Relaxed structures: amorphous Sn46Ga35Zn19 oxide

A learned potential made each cell by melting and quenching, and DFT then relaxed it at 0 K.

A cell of the glass, with its volume free (Ga14O64Sn18Zn7), relaxed in r2SCAN+rVV10:
103
Lattice="10.8084 0 0 0 10.8084 0 0 0 10.8084" pbc="T T T"
O 9.725 0.643 0.008
O 1.918 0.605 0.15
O 4.566 0.282 0.274
Sn 8.079 1.705 0.336
O 10.141 5.966 0.328
O 7.453 10.57 0.698
Sn 4.291 2.218 0.809
O 7.043 6.528 0.787
Sn 1.902 9.503 0.932
O 1.746 7.478 1.033
O 0.175 3.119 1.113
Ga 2.898 5.778 1.093
O 5.253 8.604 1.372
O 3.311 3.794 1.617
O 9.153 8.404 1.596
Ga 5.792 10.402 1.586
Ga 0.219 6.794 1.774
Ga 9.35 3.978 1.953
O 8.285 2.427 2.196
O 5.609 1.46 2.269
O 1.367 5.294 2.448
Ga 7.739 7.101 2.425
O 0.561 10.103 2.377
O 2.906 1.481 2.591
Sn 1.555 3.1 2.604
O 3.64 6.456 2.747
O 3.05 9.49 2.676
O 8.758 5.56 2.757
Sn 4.59 8.177 3.237
Ga 6.847 2.317 3.378
O 10.432 3.726 3.506
O 10.772 7.366 3.505
Sn 9.935 9.219 3.467
O 5.84 9.835 3.461
O 6.186 6.804 3.552
Sn 1.947 10.753 3.834
O 0.774 1.557 3.884
O 8.845 0.193 3.954
O 5.534 3.517 4.042
Ga 2.541 5.581 3.987
O 8.143 8.335 3.984
Zn 4.047 2.149 4.123
O 2.548 3.676 4.331
Zn 10.114 5.538 4.279
Ga 5.62 5.321 4.445
Sn 9.863 2.06 4.644
O 8.148 3.075 4.729
Sn 7.149 10.202 4.891
O 6.372 1.279 4.971
O 0.374 9.861 5.085
O 3.316 0.548 5.201
O 4.022 5.7 5.237
O 3.95 8.434 5.154
O 1.544 6.079 5.61
Zn 8.184 7.283 5.651
O 10.785 3.474 6.016
O 6.69 5 5.97
O 9.536 6.045 6.007
Zn 1.871 3.929 6.127
Sn 6.713 2.942 6.152
O 8.431 9.368 6.28
Ga 4.046 10.112 6.409
O 9.64 1.24 6.525
Sn 3.166 7.027 6.529
O 5.943 9.969 6.556
Sn 10.17 10.154 6.923
O 6.805 7.414 6.98
Ga 0.082 6.386 7.176
O 5.195 3.062 7.345
O 2.886 8.869 7.31
Ga 6.077 5.839 7.507
O 10.621 8.261 7.538
Sn 9.759 3.093 7.617
O 7.838 2.845 7.844
O 2.453 3.795 7.874
O 4.306 6.071 7.904
O 3.95 0.374 8.036
Sn 7.152 9.056 8.027
Zn 3.546 2.218 8.079
O 1.699 6.672 8.154
O 0.807 10.664 8.244
O 10.053 5.02 8.514
Sn 1.428 8.653 8.738
O 8.603 10.272 8.729
O 6.831 5.197 9.041
O 0.105 2.516 9.135
Zn 6.068 3.363 9.101
Ga 3.333 4.924 9.187
O 5.662 8.925 9.343
O 8.323 7.819 9.49
Ga 4.286 10.169 9.515
O 4.066 3.144 9.806
Ga 0.515 0.821 9.854
O 2.936 8.998 10.036
Sn 0.147 4.25 10.246
Sn 8.29 5.898 10.195
O 1.899 5.013 10.398
O 0.239 9.141 10.371
O 4.19 5.967 10.578
Sn 9.021 9.43 10.624
O 6.339 2.419 10.698
Zn 5.426 7.388 10.692
O 8.812 3.841 10.79

A cell of the glass, with its volume free (Ga14O65Sn18Zn8), relaxed in r2SCAN+rVV10:
105
Lattice="10.9222 0 0 0 10.9222 0 0 0 10.9222" pbc="T T T"
Ga 0.623 2.839 0.212
Zn 6.634 3.546 0.221
O 0.834 4.745 0.199
Zn 3.861 10.481 0.329
O 1.413 10.131 0.388
O 9.809 10.178 0.502
O 0.681 7.267 0.784
Sn 9.643 8.03 0.797
O 4.873 3.374 0.899
O 9.183 6.045 0.917
O 2.388 2.799 1.02
O 5.367 6.276 1.049
O 7.635 8.246 1.018
Sn 6.66 0.196 1.359
O 3.367 8.607 1.454
Zn 7.274 6.283 1.646
O 0.075 1.619 1.71
Zn 9.209 2.774 1.811
O 4.722 0.472 1.855
O 7.561 4.247 1.863
Ga 1.074 5.674 1.903
Sn 0.266 10.518 2.1
O 2.975 5.567 2.279
O 7.647 1.613 2.356
Ga 3.946 3.948 2.395
Sn 4.318 7.248 2.528
O 10.404 8.71 2.613
Ga 1.594 2.203 2.766
O 0.589 4.022 2.801
O 2.036 0.248 2.959
O 7.466 10.153 3.054
O 6.292 7.047 3.306
Ga 3.843 10.789 3.365
O 3.187 2.719 3.54
Sn 7.073 3.59 3.657
O 5.241 4.431 3.677
O 0.923 6.585 3.652
O 10.156 0.091 3.808
O 4.742 9.169 3.765
O 9.066 2.869 3.859
Sn 8.353 0.815 4.244
Sn 6.98 8.698 4.341
Ga 10.666 3.651 4.435
O 3.837 6.75 4.51
Sn 10.782 8.028 4.525
Zn 2.221 5.57 4.637
O 8.802 7.581 4.623
O 0.875 2.15 4.666
O 6.796 2.02 4.872
Ga 5.577 5.919 4.931
O 4.172 0.729 4.959
O 7.322 5.073 4.96
O 1.063 9.503 5.033
Ga 2.959 2.314 5.414
Zn 4.203 8.482 5.541
Sn 0.417 0.361 5.604
O 10.287 4.931 5.588
Ga 8.781 5.892 5.637
O 7.224 10.453 5.63
O 2.545 4.139 5.813
O 6.059 7.772 5.853
O 9.47 0.952 6.107
Sn 5.653 1.123 6.273
O 0.281 7.26 6.435
O 2.074 1.013 6.61
O 5.247 5.492 6.725
O 4.378 2.611 6.774
O 3.046 8.973 6.894
O 9.586 9.192 7.045
O 8.327 6.506 7.295
Ga 1.82 7.763 7.335
Sn 3.753 4.435 7.441
Sn 8.407 10.698 7.462
Zn 6.438 6.793 7.583
O 4.872 10.774 7.629
O 2.525 6.078 7.696
O 7.008 1.355 7.806
Sn 9.886 7.48 8.07
Sn 2.91 10.682 8.067
O 0.944 10.22 8.254
O 7.138 9.783 8.716
O 2.35 3.75 8.905
O 10.354 5.551 8.926
O 9.354 0.781 8.952
O 0.956 7.684 9.043
Ga 5.945 0.307 9.234
O 4.751 4.408 9.348
Zn 8.284 2.336 9.379
Sn 1.42 5.541 9.361
O 6.016 7.201 9.385
O 3.35 9.425 9.643
O 4.054 1.074 9.708
O 7.696 4.199 9.684
O 1.11 1.663 9.835
O 9.028 8.073 9.76
Sn 0.039 0.035 9.857
Ga 7.083 8.544 10.139
Ga 4.83 6.081 10.232
Sn 3.586 2.899 10.326
O 3.003 6.466 10.35
Ga 9.284 4.913 10.36
O 6.819 1.451 10.607
Sn 2.157 8.276 10.769
O 9.69 3.125 10.898
O 5.866 9.937 10.852

A cell of the glass, with its volume free (Ga14O64Sn18Zn7), relaxed in r2SCAN+rVV10:
103
Lattice="10.745 0 0 0 10.745 0 0 0 10.745" pbc="T T T"
Sn 6.529 8.335 -0.001
O 6.053 3.815 0.43
O 7.157 6.431 0.363
Ga 9.928 7.819 0.389
Sn 2.038 9.084 0.518
O 8.353 8.991 0.557
O 3.539 10.439 0.638
O 8.296 1.712 0.943
Sn 9.418 0.043 1.195
O 5.598 1.137 1.216
O 0.137 9.243 1.2
Zn 9.356 4.737 1.278
O 1.692 4.356 1.526
O 10.183 6.431 1.506
O 5.422 8.578 1.623
Ga 6.332 5.321 1.654
Ga 6.892 2.385 1.994
O 4.367 5.457 2.007
O 2.493 7.695 1.986
O 0.356 0.899 2.142
Ga 4.096 0.614 2.226
O 7.677 4.213 2.283
O 3.006 2.192 2.362
Zn 1.061 6.232 2.538
Sn 1.028 2.793 2.745
O 10.078 3.715 2.765
Sn 4.252 7.334 2.943
O 8.469 10.224 2.902
Zn 6.622 9.498 3
Sn 3.821 3.906 3.11
O 5.506 2.952 3.245
O 6.243 6.544 3.154
O 2.974 10.26 3.367
Ga 1.21 10.718 3.557
O 5.469 0.273 3.688
O 7.788 2.061 3.765
Ga 8.606 3.749 3.943
O 2.045 4.27 3.948
O 5.162 8.53 4.236
O 0.214 9.379 4.327
O 1.238 1.613 4.455
O 0.44 6.348 4.491
O 8.331 5.554 4.633
O 2.94 6.949 4.631
Ga 9.197 10.083 4.586
Ga 7.106 6.978 4.698
Sn 6.076 1.873 4.876
O 7.731 8.829 4.969
O 4.388 4.455 5.091
Sn 4.214 10.065 5.076
O 9.949 3.65 5.453
O 4.158 1.334 5.639
Sn 1.085 7.997 5.582
O 9.596 0.713 5.742
Sn 2.59 5.198 5.704
Sn 9.855 5.651 5.903
O 6.939 3.317 6.033
O 2.573 9.452 6.004
O 6.914 0.666 6.235
Sn 0.317 2.097 6.169
O 6.298 6.553 6.321
O 9.737 7.625 6.253
O 1.971 3.389 6.603
Ga 7.047 9.622 6.553
Sn 5.622 4.658 6.73
O 5.268 9.244 6.737
Zn 8.212 1.928 6.937
O 1.371 6.339 6.909
Ga 3.313 2.062 7.194
O 3.948 5.982 7.306
O 1.488 1.036 7.515
Ga 5.057 7.571 7.544
O 0.706 8.925 7.495
O 9.058 5.192 7.667
O 4.497 3.341 7.802
O 8.314 9.598 7.842
O 9.896 2.247 7.927
Ga 9.731 8.444 7.922
Sn 2.416 9.895 8.013
O 3.888 0.535 8.291
O 6.403 4.727 8.61
O 3.483 8.206 8.574
Zn 10.236 3.987 8.827
Sn 2.378 6.454 8.811
O 6.433 7.461 8.861
O 6.61 1.712 9.141
O 1.154 4.882 9.133
Zn 7.789 0.128 9.242
Ga 0.334 1.073 9.205
Sn 7.88 5.941 9.176
O 9.381 7.348 9.381
Ga 4.972 3.966 9.625
O 1.519 10.376 9.728
O 6.08 9.976 9.766
O 9.612 0.189 9.907
O 3.589 5.237 9.986
Sn 4.896 0.822 10.053
O 3.759 2.559 10.207
Zn 7.662 2.891 10.2
O 8.852 4.401 10.174
O 1.352 7.561 10.157
O 0.643 2.509 10.289
Sn 2.161 3.766 10.456

A cell of the glass, with its volume free (Ga12O60Sn17Zn8), relaxed in r2SCAN+rVV10:
97
Lattice="10.5877 0 0 0 10.5877 0 0 0 10.5877" pbc="T T T"
O 5.818 8.323 0.024
O 1.62 8.276 0.072
Ga 2.092 6.394 0.273
Ga 7.53 8.636 0.382
Sn 10.333 4.051 0.48
O 7.378 5.773 0.482
Sn 5.422 6.319 0.534
O 0.242 6.13 0.673
O 6.544 2.727 0.787
O 1.935 4.177 0.886
Ga 2.163 10.101 0.923
Sn 10.412 8.063 0.951
O 9.332 1.95 1.066
O 0.216 10.055 1.109
Sn 7.518 1.08 1.364
O 4.692 4.605 1.371
O 8.447 7.866 1.857
O 1.767 1.138 2.2
O 9.435 4.386 2.169
Ga 8.242 5.759 2.286
O 2.558 6.373 2.313
O 3.413 9.814 2.31
O 6.233 10.098 2.345
Sn 10.39 0.966 2.421
O 5.53 7.113 2.396
Sn 2.958 4.35 2.588
Sn 5.775 3.476 2.684
Ga 4.884 8.783 2.698
O 4.006 2.429 2.757
O 8.7 10.445 2.894
O 0.279 8.036 2.974
O 6.991 1.947 3.199
O 6.93 4.947 3.365
Ga 1.237 6.562 3.62
Sn 3.132 0.833 3.69
O 1.251 4.641 3.825
Sn 8.991 8.482 3.794
O 4.343 4.568 4.05
O 8.942 6.495 4.046
O 10.196 1.844 4.148
Sn 6.814 0.179 4.198
Zn 5.236 6.31 4.239
O 4.638 8.199 4.535
O 4.888 0.369 4.807
O 7.324 8.894 4.842
O 2.341 2.247 5.037
O 2.437 9.935 4.989
Sn 0.244 3.403 5.139
Zn 7.889 5.374 5.211
O 10.011 9.523 5.21
O 1.52 7.195 5.353
Zn 3.718 3.437 5.701
O 7.757 0.984 5.756
Ga 1.082 8.962 5.823
O 8.762 3.816 5.878
O 6.262 6.195 5.975
Sn 4.212 9.357 6.086
O 5.644 3.38 6.253
O 0.714 4.674 6.644
O 3.573 5.208 6.601
Sn 9.541 0.374 6.697
Zn 7.076 7.902 6.66
Zn 1.933 1.247 6.775
O 0.046 2.106 6.757
Sn 7.405 2.692 6.88
Sn 1.947 6.214 7.182
O 3.467 0.074 7.318
O 0.791 10.216 7.281
Sn 5.363 5.085 7.486
O 3.302 7.946 7.46
O 5.864 9.24 7.541
O 8.407 6.625 7.606
O 8.525 9.446 7.657
O 0.669 7.737 7.782
O 2.94 2.506 7.886
O 8.376 1.412 8.126
Zn 10.428 3.625 8.092
Ga 9.502 7.933 8.221
O 6.957 3.967 8.442
Ga 7.089 10.571 8.513
O 5.758 1.337 8.678
Zn 1.95 9.099 8.672
O 6.06 6.439 8.833
Ga 3.848 1.014 8.855
Zn 4.763 8.06 8.91
O 1.875 5.432 9.075
Ga 7.832 5.583 9.145
O 4.543 4.334 9.21
O 9.369 4.602 9.394
Sn 2.631 3.566 9.575
O 0.702 2.865 9.701
Ga 5.591 2.902 9.812
O 2.875 10.329 9.838
O 9.081 8.091 10.007
O 3.761 6.859 10.266
O 3.89 2.163 10.382
O 7.563 10.416 10.386

A cell of the glass, with its volume free (Ga14O64Sn18Zn7), relaxed in r2SCAN+rVV10:
103
Lattice="10.7867 0 0 0 10.7867 0 0 0 10.7867" pbc="T T T"
O 8.944 7.082 0.107
Ga 0.989 3.182 0.444
O 5.752 6.69 0.374
O 2.784 2.831 0.644
Zn 7.404 5.635 0.637
O 8.686 2.346 0.692
Ga 4.819 10.627 0.735
O 9.527 10.388 0.793
Sn 7.815 0.55 1.039
O 4.848 4.244 1.007
O 1.303 10.094 0.989
O 5.266 1.715 1.243
Sn 3.888 5.982 1.177
O 6.455 9.94 1.295
O 1.874 6.79 1.475
Sn 2.642 8.755 1.653
Ga 9.272 7.631 1.915
O 0.248 3.767 2.027
Zn 6.014 8.155 2.026
O 7.701 4.566 2.172
O 3.837 10.299 2.254
Sn 4.057 2.905 2.401
O 4.194 7.554 2.394
Zn 0.01 10.589 2.437
Sn 9.01 3.144 2.591
O 7.589 7.366 2.62
O 9.978 6.185 2.839
O 7.87 1.341 2.937
O 3.028 4.789 2.899
Sn 1.027 5.546 2.916
O 10.119 8.843 3.027
O 2.556 1.823 3.162
O 10.367 1.565 3.422
O 1.793 9.415 3.489
Zn 8.017 5.793 3.761
O 5.214 3.611 3.94
Sn 3.206 0.01 4.099
Ga 8.497 0.547 4.514
Sn 1.103 2.459 4.543
O 8.7 3.992 4.45
O 1.647 6.806 4.536
Ga 0.535 8.405 4.471
O 4.954 0.906 4.584
O 0.579 4.454 4.607
Ga 3.888 4.774 4.693
O 7.343 9.834 4.715
O 4.078 9.253 5.138
Ga 5.826 2.368 5.231
O 4.599 6.306 5.256
O 9.842 10.183 5.272
O 1.831 0.739 5.355
O 2.795 3.419 5.38
O 7.484 6.988 5.482
Zn 5.713 10.155 5.607
O 7.575 1.782 5.688
O 10.206 7.456 5.708
Sn 8.558 8.652 5.794
Sn 3.327 7.634 6.026
O 10.569 2.255 6.127
Sn 0.608 5.768 6.219
Sn 8.806 3.338 6.336
O 1.578 8.782 6.331
Zn 0.576 10.571 6.432
O 4.977 3.023 6.741
O 7.169 4.39 6.906
O 2.53 5.964 6.958
O 9.847 4.911 7.137
Ga 7.262 6.213 7.102
Ga 3.138 2.946 7.155
O 5.374 0.016 7.449
O 8.121 9.458 7.575
O 1.46 3.79 7.724
O 2.523 1.355 7.863
O 4.031 8.449 7.872
Ga 5.617 4.241 8.014
O 10.644 0.275 8.135
Sn 0.34 2.184 8.151
O 5.699 6.139 8.163
Zn 0.892 8.379 8.154
O 9.123 2.626 8.262
O 8.539 6.86 8.255
O 0.655 6.5 8.4
Sn 3.546 10.461 8.365
Ga 6.837 10.44 8.502
O 3.773 3.918 8.801
Ga 2.178 5.284 8.864
O 1.919 9.687 9.154
Sn 9.848 5.654 9.293
O 6.217 3.178 9.42
Ga 8.44 8.318 9.381
O 10.208 8.802 9.395
Sn 4.953 7.563 9.491
O 6.61 8.823 9.514
O 7.463 0.812 9.792
Ga 8.029 2.763 9.753
O 4.354 0.711 9.897
O 8.364 4.61 10.004
O 3.338 6.31 9.983
O 0.741 4.666 10.125
Sn 0.24 10.472 10.109
O 0.455 1.774 10.172
Sn 4.499 2.718 10.328
O 4.033 8.965 10.777

A cell of the glass, with its volume free (Ga14O64Sn18Zn7), relaxed in r2SCAN+rVV10:
103
Lattice="10.7481 0 0 0 10.7481 0 0 0 10.7481" pbc="T T T"
Ga 8.532 2.012 0.14
O 8.103 3.836 0.07
O 2.163 4.902 0.277
O 0.6 2.767 0.423
O 1.657 10.726 0.539
O 5.095 5.51 0.561
Ga 5.935 7.202 0.764
O 2.076 7.615 0.784
Sn 6.137 3.698 0.912
O 9.971 5.413 0.943
O 7.404 9.976 1.006
Zn 3.47 0.738 1.101
O 6.913 1.829 1.103
O 9.536 1.044 1.322
O 7.598 7.223 1.291
Ga 0.669 4.392 1.366
O 4.448 2.759 1.623
Sn 3.33 6.069 1.641
Zn 0.72 1.263 1.713
Sn 9.322 9.829 1.685
O 4.548 7.673 1.892
O 9.971 7.973 2.067
O 4.93 10.52 2.125
Ga 6.616 0.522 2.378
Sn 8.786 6.195 2.421
Ga 1.029 7.992 2.435
O 7.232 4.522 2.557
O 1.537 6.125 2.7
O 2.478 1.227 2.846
O 1.188 3.433 2.846
O 2.258 9.284 2.991
Sn 3.284 3.069 3.214
O 3.85 4.971 3.2
O 10.697 10.514 3.229
Sn 4.2 9.061 3.336
O 8.005 10.324 3.465
O 6.396 1.805 3.921
O 9.155 2.459 3.915
O 9.852 5.131 3.927
Ga 7.501 3.335 3.955
Ga 1.759 0.017 4.162
O 8.208 7.132 4.165
O 5.788 8.309 4.315
O 0.498 7.676 4.391
Sn 0.144 3.408 4.575
O 3.507 7.381 4.575
Sn 9.536 0.609 4.729
Sn 1.881 6.266 4.724
O 3.895 10.447 4.842
O 0.666 1.481 5.029
O 3.961 2.588 5.011
Sn 7.542 8.889 5.036
O 1.927 4.34 5.168
Ga 8.86 5.869 5.383
Sn 5.259 1.126 5.532
O 7.562 4.493 5.468
O 9.355 9.516 5.645
Sn 5.018 7.122 5.876
O 1.582 9.836 5.861
O 6.683 10.498 6.033
O 4.906 5.155 6.17
Sn 0.219 8.363 6.276
Zn 3.391 3.865 6.367
O 10.35 3.926 6.409
O 8.9 1.352 6.519
O 6.947 7.489 6.525
O 1.569 6.766 6.678
O 9.632 6.807 6.731
Ga 3.172 9.938 6.829
O 5.922 2.504 7.076
O 4.381 8.518 7.115
O 3.998 0.835 7.153
Sn 6.603 4.373 7.262
Zn 0.269 5.535 7.527
Zn 7.701 0.267 7.713
Sn 9.737 2.607 7.853
O 10.683 9.175 8.108
O 8.377 4.18 8.172
O 3.199 3.584 8.27
O 5.984 5.88 8.418
Ga 6.987 7.449 8.434
O 0.74 1.466 8.527
Sn 4.742 1.861 8.737
O 7.903 9.163 8.7
O 2.623 9.684 8.666
O 0.067 4.075 8.977
Zn 3.913 8.303 9.032
O 6.064 0.411 9.095
O 8.742 1.42 9.165
O 3.241 6.546 9.185
Zn 4.403 5.058 9.309
O 0.075 6.645 9.287
Ga 9.601 8.157 9.293
O 8.367 6.745 9.466
Sn 0.938 10.378 9.485
Sn 1.758 2.925 9.572
O 5.57 3.453 9.66
Ga 9.154 5.075 9.841
O 5.728 8.222 9.926
O 3.275 1.641 10.073
Ga 1.669 6.586 10.07
Ga 6.769 9.826 10.073
O 10.12 9.443 10.555
